Relaxed structures: amorphous Si38Al37Zr25 oxynitride with 50% N

A learned potential made each cell by melting and quenching, and DFT then relaxed it at 0 K.

A cell of the glass, with its volume free (Al15N29O29Si15Zr10), relaxed in r2SCAN+rVV10:
98
Lattice="10.5279 0 0 0 10.5279 0 0 0 10.5279" pbc="T T T"
Si 0.346 4.891 0.189
Al 7.97 1.333 0.394
Si 6.191 3.098 0.423
O 7.828 3.432 0.427
N 1.494 6.166 0.354
N 9.811 8.876 0.375
Si 0.074 10.433 0.39
N 7.128 9.967 0.645
Si 3.009 0.724 0.809
Al 8.148 5.16 0.755
O 6.707 6.289 0.752
N 4.245 10.085 1.013
O 5.321 4.205 1.205
N 1.539 10.507 1.193
O 3.341 7.819 1.309
N 9.376 0.679 1.406
O 0.159 3.791 1.397
Al 3.554 3.857 1.383
Si 8.571 9.52 1.412
O 6.492 1.825 1.459
Al 5.807 0.23 1.629
Si 2.308 6.588 1.78
N 3.367 2.074 1.887
Al 5.337 5.842 2.232
N 3.443 5.431 2.378
O 8.707 5.535 2.368
Al 4.185 8.916 2.569
N 8.226 8.477 2.678
O 5.486 7.581 2.842
Al 1.506 10.194 3.006
N 1.227 6.802 3.088
Zr 10.193 2.658 3.165
N 5.784 10.011 3.257
O 6.307 5.142 3.513
Si 6.729 8.601 3.453
Si 3.058 2.035 3.606
Zr 9.94 7.538 3.566
O 1.496 1.375 3.669
Si 7.871 5.051 3.678
O 0.076 9.521 3.714
N 2.916 9.346 3.799
N 8.508 3.601 4.261
O 0.46 4.117 4.274
N 3.032 3.512 4.358
O 9.438 1.243 4.549
Zr 2.31 5.397 4.505
O 4.2 1.373 4.632
O 8.618 6.143 4.756
N 6.956 8.669 5.139
Zr 5.533 10.425 5.318
Al 9.726 4.779 5.434
Si 2.744 8.971 5.423
N 10.025 8.021 5.67
Zr 10.24 10.226 5.658
N 3.965 5.345 5.908
Zr 8.209 2.374 5.964
Zr 4.26 3.34 6.018
N 2.231 7.454 5.997
O 0.599 5.55 6.232
O 1.72 10.108 6.254
N 6.935 0.891 6.352
N 4.207 9.101 6.357
Zr 7.964 7.737 6.469
Si 0.661 7.179 6.589
N 6.363 3.441 6.849
N 6.409 6.445 6.963
O 9.801 1.421 7.059
N 8.761 4.629 7.089
Zr 4.242 6.909 7.1
Si 7.042 4.905 7.401
O 4.48 1.431 7.481
O 9.089 9.581 7.469
O 3.008 3.386 7.762
Al 6.27 1.795 7.951
Zr 3.312 10.178 7.982
Si 9.292 0.479 8.302
Al 9.985 5.218 8.334
N 0.145 7.105 8.275
O 2.806 5.916 8.436
Si 2.333 4.404 8.857
N 7.813 0.889 9.04
Al 3.918 2.424 9.033
O 5.194 9.706 8.984
O 6.861 5.17 9.073
N 2.688 8.657 9.091
N 0.716 4.196 9.155
O 7.612 7.885 9.204
Al 1.768 7.123 9.308
O 0.024 0.452 9.356
Al 6.884 9.733 9.414
N 5.616 2.506 9.545
O 4.994 7.193 9.526
O 2.98 1.095 9.712
Si 6.487 6.641 9.673
Al 9.475 7.558 9.698
O 3.181 3.804 10.151
N 9.408 5.736 10.151
Al 4.104 8.644 10.274

A cell of the glass, with its volume free (Al15N29O29Si15Zr10), relaxed in r2SCAN+rVV10:
98
Lattice="10.4599 0 0 0 10.4599 0 0 0 10.4599" pbc="T T T"
N 5.901 2.48 0.233
Si 5.464 0.85 0.335
N 2.074 5.586 0.316
N 1.346 0.219 0.637
Zr 3.944 6.909 0.657
Al 0.035 9.432 0.746
Si 2.744 4.077 0.752
N 3.253 8.825 0.812
O 5.883 7.097 0.89
O 9.094 0.059 1.102
O 9.343 3.487 1.111
Zr 0.548 1.914 1.185
Al 5.836 3.726 1.592
N 4.169 4.494 1.552
N 8.395 7.805 1.6
O 7.26 4.939 1.749
N 0.699 8.017 1.727
Zr 7.326 9.686 1.906
O 5.341 0.481 1.952
O 1.775 3.616 2.107
Al 6.921 6.726 2.23
Si 2.321 8.62 2.188
Si 8.784 4.441 2.341
Zr 1.409 5.754 2.391
N 9.798 5.77 2.704
N 3.024 7.121 2.684
Si 9.78 7.507 2.657
N 7.576 0.857 3.191
O 10.345 1.635 3.179
N 5.628 2.963 3.267
O 6.369 8.397 3.294
Si 5.932 1.297 3.361
N 2.264 9.609 3.556
N 8.422 3.524 3.73
Zr 3.565 3.576 3.685
Si 8.792 1.86 3.797
O 6.648 6.127 3.983
O 2.554 1.881 4.125
O 2.484 5.215 4.17
N 10.192 8.132 4.204
Al 3.322 0.309 4.507
Al 3.123 6.878 4.497
N 5.135 0.498 4.593
Si 6.204 7.582 4.714
Si 1.143 9.076 4.739
Al 0.733 1.658 4.843
Zr 6.796 4.117 4.982
O 9.283 1.464 5.305
O 4.665 7.388 5.279
O 4.692 4.193 5.365
N 0.997 0.03 5.71
O 0.931 3.131 5.733
Al 0.05 7.103 5.749
N 1.9 7.741 5.659
O 7.233 8.168 5.822
O 6.847 2.289 5.99
O 10.236 5.462 6.001
O 3.442 0.224 6.336
O 7.293 5.381 6.515
Zr 5.466 0.765 6.589
Si 0.073 4.072 6.688
Al 8.348 1.731 6.807
Si 1.968 0.204 7.085
O 9.12 3.331 7.146
Al 4.246 4.466 7.052
O 2.817 5.469 7.125
N 9.771 8.142 7.055
Si 8.146 8.645 7.131
Zr 3.218 7.35 7.456
N 8.054 10.351 7.464
O 5.371 9.558 7.621
O 5.135 5.895 7.733
N 2.017 1.64 7.943
N 4.747 2.858 7.904
Si 6.752 5.963 7.927
Si 0.39 8.471 8.324
N 1.884 9.416 8.265
N 0.633 4.153 8.364
O 1.32 7.091 8.524
N 7.324 7.566 8.517
O 7.609 2.124 8.622
Al 3.489 2.085 8.946
Si 1.071 2.59 8.916
Al 6.185 3.099 9.001
O 7.007 4.706 9.025
Al 5.843 8.718 9.073
O 4.302 7.788 9.202
Zr 9.026 3.899 9.377
Al 0.822 5.686 9.414
Zr 8.535 0.421 9.465
N 10.109 1.954 9.615
N 9.771 8.908 9.595
N 9.502 5.813 9.818
O 4.078 0.636 9.85
Al 2.629 9.936 10.016
Al 8.677 7.395 10.055
N 2.302 2.834 10.176
N 6.579 10.059 10.298

A cell of the glass, with its volume free (Al15N29O29Si15Zr10), relaxed in r2SCAN+rVV10:
98
Lattice="10.5118 0 0 0 10.5118 0 0 0 10.5118" pbc="T T T"
O 0.386 8.393 0.022
O 4.855 6.184 0.1
O 6.149 3.139 0.174
O 2.045 0.946 0.625
Zr 6.598 5.116 0.617
O 2.879 7.587 0.608
N 4.524 10.146 0.728
N 10.05 0.783 0.783
Zr 0.243 4.618 0.805
N 7.232 0.69 0.904
N 2.232 3.805 1.01
Si 1.386 7.901 1.222
O 7.822 6.616 1.407
Zr 3.398 5.597 1.513
Al 6.537 2.238 1.718
N 1.016 6.324 1.681
O 8.806 9.056 1.856
N 5.103 4.682 2.128
Al 10.293 10.063 2.119
N 10.329 3.248 2.227
Zr 1.493 2.149 2.415
N 1.24 9.027 2.409
Si 4.802 10.276 2.403
N 7.451 3.694 2.568
O 5.321 1.351 2.76
N 5.879 9.115 3.006
O 3.762 6.876 3.081
Si 9.073 3.849 3.219
Al 8.193 6.723 3.157
Al 7.663 9.448 3.177
O 3.418 10.41 3.291
Si 6.111 4.519 3.453
N 9.478 5.486 3.509
Al 0.641 6.227 3.475
N 0.26 0.624 3.654
O 2.067 5.149 3.835
Al 5.274 7.548 3.769
N 6.608 6.116 3.997
O 8.183 0.321 4.197
N 2.487 2.66 4.238
Zr 1.716 9.531 4.349
N 8.334 8.12 4.428
O 5.5 3.599 4.65
Si 9.54 1.259 4.698
Zr 3.971 1.416 4.739
N 9.204 2.999 4.711
Al 3.03 6.572 4.743
N 1.269 7.38 4.816
Si 2.181 4.085 5.1
N 4.322 7.725 5.327
O 2.728 0.195 5.648
Al 7.464 6.496 5.674
O 0.78 4.261 5.943
Si 9.65 4.1 6.006
Zr 8.422 9.424 6.016
N 3.345 4.908 6.096
N 9.67 0.701 6.289
Al 5.048 3.954 6.33
Al 0.22 7.009 6.3
O 4.906 2.058 6.535
N 9.167 5.784 6.474
O 6.323 5.352 6.6
O 6.808 7.928 6.632
Si 5.101 8.083 6.725
O 10.139 8.631 6.783
O 7.308 0.657 6.997
O 4.969 9.61 7.159
Al 5.599 0.659 7.423
Si 8.694 1.526 7.404
N 9.135 3.224 7.353
O 1.531 7.015 7.585
Al 2.893 5.86 7.694
N 4.548 6.926 7.999
Si 5.838 5.735 8.162
O 5.21 4.165 8.28
Al 8.763 5.781 8.432
Zr 0.764 8.788 8.617
O 0.774 0.246 8.833
O 9.503 7.312 8.875
Si 9.568 3.203 9.033
N 8.694 1.732 9.131
O 2.433 4.932 9.112
N 5.491 0.873 9.18
N 7.091 6.135 9.175
O 2.912 9.362 9.167
N 3.36 2.283 9.327
Al 5.102 2.685 9.339
O 8.668 9.751 9.542
N 0.648 2.838 9.639
Si 2.301 3.449 9.798
N 9.226 4.641 9.833
Al 3.428 0.521 9.933
Zr 4.371 8.117 9.911
O 6.37 8.822 10.102
Si 0.716 1.162 10.157
Si 8.623 0.634 10.418
Zr 8.344 7.982 10.372
Si 6.039 10.445 10.457

A cell of the glass, with its volume free (Al15N29O29Si15Zr10), relaxed in r2SCAN+rVV10:
98
Lattice="10.6033 0 0 0 10.6033 0 0 0 10.6033" pbc="T T T"
Al 4.194 5.435 0.076
Zr 5.255 2.408 0.151
Si 6.211 9.599 0.177
O 8.211 7.143 0.327
N 10.197 1.399 0.447
Zr 1.74 8.245 0.534
Al 9.201 2.942 0.648
N 2.502 10.103 0.722
O 10.17 9.333 0.829
Si 0.35 5.524 0.856
N 5.757 5.862 0.926
O 3.932 3.852 1.006
Al 2.275 3.381 1.401
N 9.843 4.477 1.485
Al 9.299 7.919 1.458
O 1.871 5.204 1.649
O 0.239 7.039 1.573
O 5.977 9.237 1.735
Zr 0.603 0.552 2.034
O 5.293 1.531 1.969
O 7.999 2.778 1.99
Zr 4.126 9.892 2.065
N 3.022 8.077 2.538
N 2.056 2.024 2.616
Al 5.752 5.821 2.7
Al 8.72 4.254 2.912
Al 2.726 6.226 2.928
O 8.592 8.057 3.009
O 7.553 5.587 3.195
N 9.83 0.757 3.441
Al 8.349 1.815 3.539
Si 5.367 1.561 3.607
N 4.211 5.409 3.57
O 6.02 7.33 3.686
O 1.296 9.712 3.844
N 4.126 0.329 3.908
Si 7.645 7.122 3.869
Si 2.967 1.689 4.019
O 6.819 1.207 4.113
Si 2.294 8.453 4.115
N 4.345 2.745 4.326
N 8.802 3.355 4.447
N 2.097 6.82 4.56
Si 3.986 4.313 4.894
Zr 0.142 0.342 5.277
O 10.409 5.986 5.261
O 3.374 8.768 5.335
N 2.18 4.236 5.379
Zr 4.727 7.095 5.377
N 2.237 1.369 5.542
N 7.927 7.292 5.547
O 5.952 9.209 5.503
Si 1.391 5.784 5.676
O 8.873 9.897 5.695
Si 7.509 9.018 5.978
Si 9.02 3.242 6.095
N 4.918 5.073 6.066
Si 1.565 2.824 6.214
Zr 4.268 10.469 6.178
Si 9.198 6.322 6.321
N 10.522 2.362 6.437
O 7.97 2.176 6.798
N 0.635 9.597 6.784
N 8.862 4.765 6.936
O 5.566 0.752 7.266
O 1.561 6.196 7.271
N 4.981 7.278 7.461
Al 9.538 9.221 7.492
N 9.695 7.231 7.706
N 7.598 9.178 7.668
O 1.898 3.042 7.809
Al 5.272 5.404 7.831
Zr 7.35 0.957 8.143
Si 1.658 9.627 8.096
Al 6.622 7.76 8.198
N 3.418 9.635 8.179
Si 0.619 6.876 8.475
O 9.462 0.18 8.642
Zr 0.219 2.127 8.94
N 6.9 5.995 8.892
Al 4.123 8.031 8.904
O 1.538 0.453 8.966
Zr 8.9 5.193 8.956
Al 2.942 3.426 9.125
N 4.314 4.562 9.107
N 1.21 8.331 9.119
N 9.22 3.279 9.422
O 3.733 1.902 9.555
O 6.758 2.195 9.583
Al 3.241 0.226 9.704
N 0.299 5.814 9.781
N 5.874 8.211 9.866
O 1.614 3.219 10.343
O 3.354 7.076 10.29
O 7.613 10.304 10.446
Al 9.341 10.533 10.415
O 4.972 0.055 10.499
Si 6.69 6.735 10.464

A cell of the glass, with its volume free (Al14N30O30Si16Zr11), relaxed in r2SCAN+rVV10:
101
Lattice="10.691 0 0 0 10.691 0 0 0 10.691" pbc="T T T"
Zr 3.134 6.902 0.226
Al 6.467 7.296 0.177
Al 8.42 9.409 0.207
O 7.971 0.384 0.269
Si 9.123 1.5 0.33
Si 2.021 3.611 0.331
N 2.975 4.949 0.541
O 10.165 9.139 0.593
O 5.224 6.25 0.896
Al 1.636 1.206 1.005
N 10.527 1.051 1.313
Si 8.072 4.299 1.296
N 7.655 8.135 1.294
N 8.567 2.657 1.47
Zr 4.866 4.365 1.545
Zr 9.944 7.248 1.529
O 1.459 7.594 1.472
O 2.608 10.542 1.581
Zr 4.645 0.114 1.752
N 1.704 2.901 1.931
N 9.385 5.148 2.061
O 3.861 8.303 2.09
Al 2.047 9.007 2.349
O 5.254 1.842 2.419
N 6.824 4.357 2.533
Zr 10.377 3.224 2.68
Si 10.297 0.178 2.848
O 8.774 10.336 2.889
Zr 7.129 2.273 3.027
N 5.785 9.841 3.243
O 3.845 4.092 3.264
Si 5.008 8.238 3.32
Si 2.453 3.302 3.429
N 0.864 9.853 3.466
O 9.257 7.404 3.611
Zr 8.168 5.541 3.811
Zr 7.753 8.898 3.82
N 6.255 7.161 3.863
N 10.434 1.444 4.077
O 8.779 3.482 4.104
N 2.708 1.75 4.218
N 1.193 4.142 4.173
Al 1.314 0.568 4.628
O 7.47 1.399 4.717
N 4.023 8.816 4.66
O 1.404 6.937 4.769
Si 5.229 10.054 4.966
Al 9.05 1.977 5.179
Si 0.897 5.377 5.205
Al 3.051 7.471 5.357
Si 3.753 1.967 5.465
N 9.937 5.635 5.455
Al 10.148 7.495 5.544
O 4.12 6.052 5.55
Al 5.889 6.489 5.576
O 6.68 9.673 5.586
O 8.735 8.53 5.71
N 4.812 0.772 5.839
O 7.291 5.33 5.807
O 3.81 3.358 6.176
O 1.5 0.244 6.374
O 9.005 3.003 6.618
Al 8.848 4.771 6.633
O 1.85 5.475 6.823
Al 3.681 4.929 6.878
O 2.538 8.054 6.912
N 5.909 7.615 6.977
O 9.368 0.714 7.066
N 0.018 7.663 7.325
Zr 7.546 8.777 7.389
Al 5.646 1.059 7.505
Al 2.163 9.708 7.54
Al 0.382 0.934 7.711
Si 1.505 6.951 7.693
Si 8.566 1.934 7.89
O 0.712 2.68 7.886
N 6.954 2.202 7.98
O 3.675 10.045 8.204
O 6.166 10.174 8.243
N 4.814 5.313 8.269
O 4.448 2.019 8.378
N 9.412 4.772 8.384
Si 5.614 6.837 8.433
O 0.9 10.234 8.7
Si 10.456 3.49 8.962
Zr 6.115 3.779 9.098
N 7.235 6.794 9.088
O 8.684 9.162 9.099
Si 4.868 9.671 9.206
N 1.867 7.188 9.303
N 9.443 2.106 9.407
Zr 10.625 8.35 9.372
Si 8.573 5.761 9.527
N 4.996 8.024 9.699
Si 4.163 1.796 9.962
O 0.557 3.934 10.324
N 9.724 6.688 10.327
N 4.779 0.189 10.436
N 2.545 2.078 10.37
N 7.598 4.644 10.436
N 5.141 3.03 10.668

A cell of the glass, with its volume free (Al15N29O29Si15Zr10), relaxed in r2SCAN+rVV10:
98
Lattice="10.6239 0 0 0 10.6239 0 0 0 10.6239" pbc="T T T"
Si 4.215 1.803 0.176
Al 7.495 4.652 0.284
O 0.97 4.638 0.404
Al 10.459 0.576 0.866
N 4.051 0.155 0.964
Si 4.495 4.653 0.994
Si 0.618 8.002 1.26
N 4.504 3.004 1.417
N 5.129 7.555 1.393
O 8.743 4.17 1.485
O 6.158 5.013 1.466
Al 9.225 5.993 1.458
N 6.87 10.007 1.519
N 2.183 8.478 1.62
O 1.442 0.525 1.819
O 10.163 9.13 1.802
Si 2.721 10.065 1.803
N 3.217 5.466 1.868
O 9.403 1.444 1.964
O 0.213 6.54 1.997
Al 1.316 5.013 2.086
Al 3.495 7.335 2.113
O 8.108 6.944 2.421
Si 9.285 2.958 2.508
Zr 8.236 9.164 2.636
O 0.145 3.64 2.856
Zr 6.156 6.402 3.092
Zr 5.424 10.455 3.109
Si 4.425 2.921 3.194
Al 2.097 1.093 3.525
N 3.209 10.211 3.48
N 2.795 2.752 3.615
O 8.235 2.996 3.704
N 5.512 1.728 3.751
Al 3.385 5.438 3.772
O 6.576 8.297 3.798
N 4.012 7.172 3.942
N 4.914 4.454 3.968
N 1.638 5.313 4.1
N 7.606 10.366 4.335
Al 1.178 3.373 4.361
O 0.772 1.526 4.571
Zr 7.275 1.695 4.933
O 6.948 5.897 5.104
Zr 3.501 8.758 5.139
Si 6.801 9.111 5.248
O 10.587 7.234 5.274
O 9.973 9.737 5.445
N 5.24 9.801 5.414
Si 0.8 5.854 5.461
Al 10.427 0.758 5.806
O 9.11 1.857 5.9
N 0.217 4.194 5.873
Zr 5.56 4.454 5.97
O 7.295 3.573 6.178
Si 0.096 8.574 6.258
N 1.772 9.145 6.419
Si 7.438 6.458 6.592
N 7.221 8.131 6.568
O 6.418 1.284 6.913
Al 5.078 0.145 7.015
O 2.546 3.411 7.027
Zr 9.103 3.505 7
O 4.092 7.835 7.035
N 1.588 6.03 7.071
Si 1.316 4.353 7.23
O 8.768 5.7 7.246
N 3.389 0.719 7.316
N 0.481 0.929 7.495
Si 1.898 10.618 7.522
N 6.048 5.919 7.55
N 5.075 3.426 7.802
Al 5.764 7.994 7.829
N 10.328 8.159 7.868
Al 3.52 2.403 8.08
Zr 2.404 7.743 8.14
O 5.588 9.702 8.296
Al 6.593 2.204 8.518
O 8.518 2.181 8.506
O 0.341 4.07 8.547
Si 5.594 4.74 8.744
Al 9.953 1.164 8.94
O 1.705 9.658 8.934
Zr 10.082 6.223 9.04
Si 0.073 9.083 9.268
O 6.882 3.917 9.455
O 6.168 7.751 9.584
O 3.608 7.793 9.733
N 5.609 1.348 9.849
N 2.958 2.484 9.831
N 4.695 5.384 10.044
N 9.804 10.281 9.971
Al 1.296 3.225 10.106
N 0.464 7.687 10.209
O 0.125 1.973 10.33
N 8.655 5.971 10.339
Si 4.928 7.093 10.406
Zr 5.693 9.968 10.415
